Relaxed structures: I-42m Cu2HgGeS4(110) on R-3m RbHoS2(10-11)

3 cells of Cu2HgGeS4(110) on 4 of RbHoS2(10-11), with [1-10] along [01-1-1]; the film is strained by +2.4% and −0.6% in the plane and −0.3% along its normal. The learned potential PET-MAD placed the film on the substrate, for up to three pairs of terminations. DFT then relaxed up to 6 Å on each side of the interface, with the rest of the substrate held and the rest of the film rigid, and the same atoms of each slab alone.

The interface (36 Cu, 18 Ge, 18 Hg, 24 Ho, 24 Rb and 120 S atoms), relaxed in r2SCAN+rVV10:
240
Lattice="-2.0112 7.693 0 -14.0786 -7.693 0 0 0 60.48" pbc="T T F"
Rb -12.093 -2.888 7.79
Rb -6.059 4.804 7.79
S -14.047 -0.588 8.777
S -10.087 -0.648 8.817
S -6.002 -0.588 8.777
S -2.042 -0.648 8.817
Ho -14.091 -7.006 9.886
Ho -12.056 0.748 9.929
Ho -8.057 0.687 9.886
Ho -4.011 0.748 9.929
S -12.084 -5.156 10.603
S -6.051 2.537 10.603
S -10.04 2.476 10.665
S -1.995 2.476 10.665
Rb -14.127 -2.714 11.329
Rb -6.083 -2.714 11.329
Rb -10.006 -2.732 11.354
Rb -3.972 4.961 11.354
S -12.078 -0.223 12.381
S -8.033 -0.219 12.372
S -4.033 -0.223 12.381
S -1.999 7.474 12.372
Ho -12.069 -6.191 13.218
Ho -10.053 1.481 13.229
Ho -6.035 1.502 13.218
Ho -2.008 1.481 13.229
S -14.079 -4.59 14.166
S -10.056 -4.59 14.166
S -8.045 3.103 14.166
S -4.023 3.103 14.166
Rb -12.067 -2.103 14.961
Rb -8.045 -2.103 14.961
Rb -4.022 -2.103 14.961
Rb -2.011 5.59 14.961
S -14.079 0.383 15.756
S -10.056 0.383 15.756
S -6.034 0.383 15.756
S -2.011 0.383 15.756
Ho -14.079 -5.687 16.683
Ho -12.067 2.006 16.683
Ho -8.045 2.006 16.683
Ho -4.023 2.006 16.683
S -12.067 -4.064 17.61
S -8.045 -4.064 17.61
S -6.034 3.629 17.61
S -2.011 3.629 17.61
Rb -14.079 -1.577 18.405
Rb -10.056 -1.577 18.405
Rb -6.034 -1.577 18.405
Rb -4.023 6.116 18.405
S -14.079 -6.784 19.2
S -12.067 0.909 19.2
S -8.045 0.909 19.2
S -4.022 0.909 19.2
Ho -12.067 -5.161 20.126
Ho -10.056 2.532 20.126
Ho -6.034 2.532 20.126
Ho -2.011 2.532 20.126
S -14.079 -3.538 21.053
S -10.056 -3.538 21.053
S -8.045 4.155 21.053
S -4.023 4.155 21.053
Rb -12.067 -1.052 21.848
Rb -8.045 -1.052 21.848
Rb -4.023 -1.052 21.848
Rb -2.011 6.641 21.848
S -12.067 -6.258 22.643
S -10.056 1.435 22.643
S -6.034 1.435 22.643
S -2.011 1.435 22.643
Ho -10.045 -4.652 23.532
Ho -8.038 3.014 23.531
Ho -4.047 3.042 23.545
Ho -14.072 -4.63 23.603
S -6.077 4.651 24.434
S -12.054 -3.025 24.463
S -7.978 -3.034 24.513
S -2.033 4.758 24.474
Rb -2.041 -0.386 25.171
Rb -9.956 -0.581 25.255
Rb -14.159 -0.464 25.471
S -12.013 1.845 26.038
S -8.042 1.868 25.959
S -14.193 -5.605 26.193
Rb -5.924 -0.697 26.33
S -3.94 2.072 26.268
Ho -6.072 3.511 26.83
Ho -8.099 -4.216 26.863
Ho -11.905 -4.082 26.959
Ho -2.011 3.904 26.966
S -4.728 5.606 27.534
S -9.898 -2.577 27.724
S -13.909 -2.577 27.977
Rb -11.872 -0.262 28.717
S -8.075 3.887 28.759
Cu -7.755 1.785 29.148
Rb -2.619 0.769 29.175
S -7.16 -0.279 29.436
S -11.5 -5.384 29.576
Cu -13.156 -3.869 29.599
S -2.967 4.088 29.696
Cu -4.961 5.21 29.709
S -14.875 -0.868 31.149
S -10.172 1.283 31.139
Hg -6.883 3.599 31.127
Ge -5.923 -0.117 31.235
Ge -10.059 -5.093 31.262
S -8.917 -3.163 31.26
S -4.951 1.887 31.334
S -4.089 -1.544 31.356
Ge -1.832 4.799 31.405
S -14.084 -4.185 31.575
Hg -10.254 -1.155 31.668
Hg -14.283 -6.714 31.84
S -11.244 -5.64 33.097
S -7.244 -0.478 33.056
S -3.256 4.673 33.125
Cu -7.844 -2.73 33.236
Cu -13.948 -0.185 33.177
Cu -8.919 1.148 33.159
Cu -3.869 2.442 33.237
Cu -2.842 -1.355 33.257
Cu -12.72 -3.909 33.376
S -12.186 -1.712 33.4
S -2.204 0.841 33.427
S -8.201 3.372 33.393
Hg -9.855 -5.241 35.185
S -14.008 -4.449 35.19
S -9.082 -2.773 35.192
S -3.952 -1.885 35.19
Ge -10.88 -1.397 35.191
S -15.116 -0.209 35.192
Hg -5.832 -0.113 35.185
S -9.986 0.68 35.19
Ge -0.824 1.168 35.191
S -5.059 2.355 35.192
Ge -6.858 3.732 35.191
Hg -1.81 5.016 35.185
S -12.263 -1.745 36.933
S -2.207 0.82 36.933
S -8.241 3.384 36.933
Cu -12.876 -3.962 37.126
Cu -7.846 -2.676 37.127
Cu -2.82 -1.398 37.126
Cu -13.88 -0.112 37.127
Cu -8.854 1.167 37.126
Cu -3.824 2.452 37.127
S -11.253 -5.589 37.317
S -7.23 -0.461 37.317
S -3.208 4.668 37.317
Ge -9.874 -5.243 39.062
S -14.11 -4.056 39.063
S -8.98 -3.167 39.061
S -4.054 -1.491 39.063
Hg -10.86 -1.395 39.056
S -15.014 -0.603 39.061
Ge -5.852 -0.114 39.062
S -10.088 1.073 39.063
Hg -0.804 1.169 39.056
S -4.958 1.962 39.061
Hg -6.838 3.734 39.056
Ge -1.829 5.014 39.062
S -11.258 -5.591 40.804
S -7.235 -0.463 40.804
S -3.213 4.666 40.804
Cu -12.875 -3.958 40.997
Cu -7.848 -2.68 40.997
Cu -2.818 -1.394 40.997
Cu -13.882 -0.115 40.997
Cu -8.852 1.17 40.997
Cu -3.826 2.449 40.997
S -12.258 -1.743 41.187
S -2.202 0.822 41.187
S -8.236 3.386 41.187
Hg -9.855 -5.241 42.926
S -14.008 -4.449 42.931
S -9.082 -2.773 42.933
S -3.952 -1.885 42.931
Ge -10.88 -1.397 42.932
S -15.116 -0.209 42.933
Hg -5.832 -0.113 42.926
S -9.986 0.68 42.931
Ge -0.824 1.168 42.932
S -5.059 2.355 42.933
Ge -6.858 3.732 42.932
Hg -1.81 5.016 42.926
S -12.263 -1.745 44.674
S -2.207 0.82 44.674
S -8.241 3.384 44.674
Cu -12.876 -3.962 44.867
Cu -7.846 -2.676 44.868
Cu -2.82 -1.398 44.867
Cu -13.88 -0.112 44.868
Cu -8.854 1.167 44.867
Cu -3.824 2.452 44.868
S -11.253 -5.589 45.058
S -7.23 -0.461 45.058
S -3.208 4.668 45.058
Ge -9.874 -5.243 46.803
S -14.11 -4.056 46.804
S -8.98 -3.167 46.802
S -4.054 -1.491 46.804
Hg -10.86 -1.395 46.797
S -15.014 -0.603 46.802
Ge -5.852 -0.114 46.803
S -10.088 1.073 46.804
Hg -0.804 1.169 46.797
S -4.958 1.962 46.802
Hg -6.838 3.734 46.797
Ge -1.829 5.014 46.803
S -11.257 -5.564 48.555
S -7.234 -0.436 48.555
S -3.212 4.693 48.555
Cu -7.78 -2.651 48.685
Cu -13.814 -0.086 48.685
Cu -3.758 2.478 48.685
Cu -12.93 -3.958 48.787
Cu -2.874 -1.393 48.787
Cu -8.907 1.171 48.787
S -12.234 -1.731 48.946
S -2.178 0.833 48.946
S -8.212 3.397 48.946
Hg -5.418 -0.238 50.346
Hg -11.452 2.326 50.346
Hg -1.396 4.891 50.346
S -9.206 -2.822 50.512
S -15.24 -0.257 50.512
S -5.184 2.307 50.512
S -13.845 -4.544 50.8
S -3.788 -1.979 50.8
Ge -10.969 -1.361 50.81
S -9.822 0.585 50.8
Ge -0.912 1.203 50.81
Ge -6.946 3.767 50.81
Cu -7.672 -3.311 51.884
Cu -13.705 -0.746 51.884
Cu -3.649 1.818 51.884
S -11.994 -1.685 52.683
S -1.938 0.88 52.683
S -7.972 3.444 52.683

The strained slab of I-42m Cu2HgGeS4(110) alone (36 Cu, 18 Ge, 18 Hg and 72 S atoms), relaxed in r2SCAN+rVV10:
144
Lattice="-2.0112 7.693 0 -14.0786 -7.693 0 0 0 38.4" pbc="T T F"
S -10.972 -5.506 7.517
S -6.949 -0.378 7.517
S -2.927 4.751 7.517
Cu -12.688 -4.572 8.325
Cu -8.665 0.557 8.325
Cu -4.643 5.686 8.325
Ge -9.958 -5.186 9.391
S -8.8 -3.243 9.408
S -14.834 -0.679 9.408
Ge -5.935 -0.057 9.391
S -4.778 1.886 9.408
Ge -1.913 5.072 9.391
S -14.23 -4.079 9.679
S -4.173 -1.514 9.679
S -10.207 1.05 9.679
Hg -10.426 -1.496 9.84
Hg -0.37 1.068 9.84
Hg -6.403 3.632 9.84
S -11.213 -5.561 11.254
S -7.191 -0.432 11.254
S -3.168 4.697 11.254
Cu -7.874 -2.66 11.416
Cu -13.907 -0.096 11.416
Cu -3.851 2.468 11.416
Cu -12.809 -3.924 11.487
Cu -2.753 -1.36 11.487
Cu -8.786 1.205 11.487
S -12.237 -1.708 11.639
S -2.181 0.856 11.639
S -8.214 3.42 11.639
Hg -9.831 -5.224 13.39
S -13.985 -4.432 13.395
S -9.058 -2.756 13.397
S -3.929 -1.867 13.395
Ge -10.856 -1.379 13.396
S -15.092 -0.192 13.397
Hg -5.809 -0.095 13.39
S -9.962 0.697 13.395
Ge -0.8 1.185 13.396
S -5.036 2.373 13.397
Ge -6.834 3.749 13.396
Hg -1.786 5.033 13.39
S -12.24 -1.727 15.138
S -2.184 0.837 15.138
S -8.217 3.401 15.138
Cu -12.852 -3.945 15.331
Cu -7.823 -2.659 15.332
Cu -2.796 -1.38 15.331
Cu -13.857 -0.095 15.332
Cu -8.83 1.184 15.331
Cu -3.8 2.47 15.332
S -11.229 -5.572 15.521
S -7.207 -0.443 15.521
S -3.184 4.686 15.521
Ge -9.851 -5.226 17.267
S -14.086 -4.038 17.267
S -8.957 -3.15 17.265
S -4.03 -1.474 17.267
Hg -10.837 -1.378 17.26
S -14.991 -0.585 17.265
Ge -5.828 -0.097 17.267
S -10.064 1.09 17.267
Hg -0.78 1.187 17.26
S -4.934 1.979 17.265
Hg -6.814 3.751 17.26
Ge -1.806 5.032 17.267
S -11.234 -5.574 19.008
S -7.212 -0.445 19.008
S -3.189 4.683 19.008
Cu -12.851 -3.941 19.202
Cu -7.824 -2.663 19.202
Cu -2.795 -1.377 19.202
Cu -13.858 -0.098 19.202
Cu -8.829 1.188 19.202
Cu -3.802 2.466 19.202
S -12.235 -1.725 19.392
S -2.179 0.839 19.392
S -8.212 3.403 19.392
Hg -9.831 -5.224 21.131
S -13.985 -4.432 21.136
S -9.058 -2.756 21.138
S -3.929 -1.867 21.136
Ge -10.856 -1.379 21.137
S -15.092 -0.192 21.138
Hg -5.809 -0.095 21.131
S -9.962 0.697 21.136
Ge -0.8 1.185 21.137
S -5.036 2.373 21.138
Ge -6.834 3.749 21.137
Hg -1.786 5.033 21.131
S -12.24 -1.727 22.879
S -2.184 0.837 22.879
S -8.217 3.401 22.879
Cu -12.852 -3.945 23.072
Cu -7.823 -2.659 23.073
Cu -2.796 -1.38 23.072
Cu -13.857 -0.095 23.073
Cu -8.83 1.184 23.072
Cu -3.8 2.47 23.073
S -11.229 -5.572 23.262
S -7.207 -0.443 23.262
S -3.184 4.686 23.262
Ge -9.851 -5.226 25.007
S -14.086 -4.038 25.008
S -8.957 -3.15 25.006
S -4.03 -1.474 25.008
Hg -10.837 -1.378 25.001
S -14.991 -0.585 25.006
Ge -5.828 -0.097 25.007
S -10.064 1.09 25.008
Hg -0.78 1.187 25.001
S -4.934 1.979 25.006
Hg -6.814 3.751 25.001
Ge -1.806 5.032 25.007
S -11.233 -5.547 26.759
S -7.211 -0.419 26.759
S -3.188 4.71 26.759
Cu -7.757 -2.633 26.89
Cu -13.79 -0.069 26.89
Cu -3.734 2.495 26.89
Cu -12.906 -3.941 26.991
Cu -2.85 -1.376 26.991
Cu -8.884 1.188 26.991
S -12.211 -1.714 27.151
S -2.155 0.85 27.151
S -8.188 3.415 27.151
Hg -5.394 -0.221 28.551
Hg -11.428 2.344 28.551
Hg -1.372 4.908 28.551
S -9.182 -2.804 28.717
S -15.216 -0.24 28.717
S -5.16 2.324 28.717
S -13.821 -4.526 29.005
S -3.765 -1.962 29.005
Ge -10.945 -1.344 29.015
S -9.798 0.602 29.005
Ge -0.889 1.22 29.015
Ge -6.923 3.785 29.015
Cu -7.648 -3.293 30.089
Cu -13.682 -0.729 30.089
Cu -3.625 1.835 30.089
S -11.971 -1.667 30.888
S -1.915 0.897 30.888
S -7.948 3.461 30.888
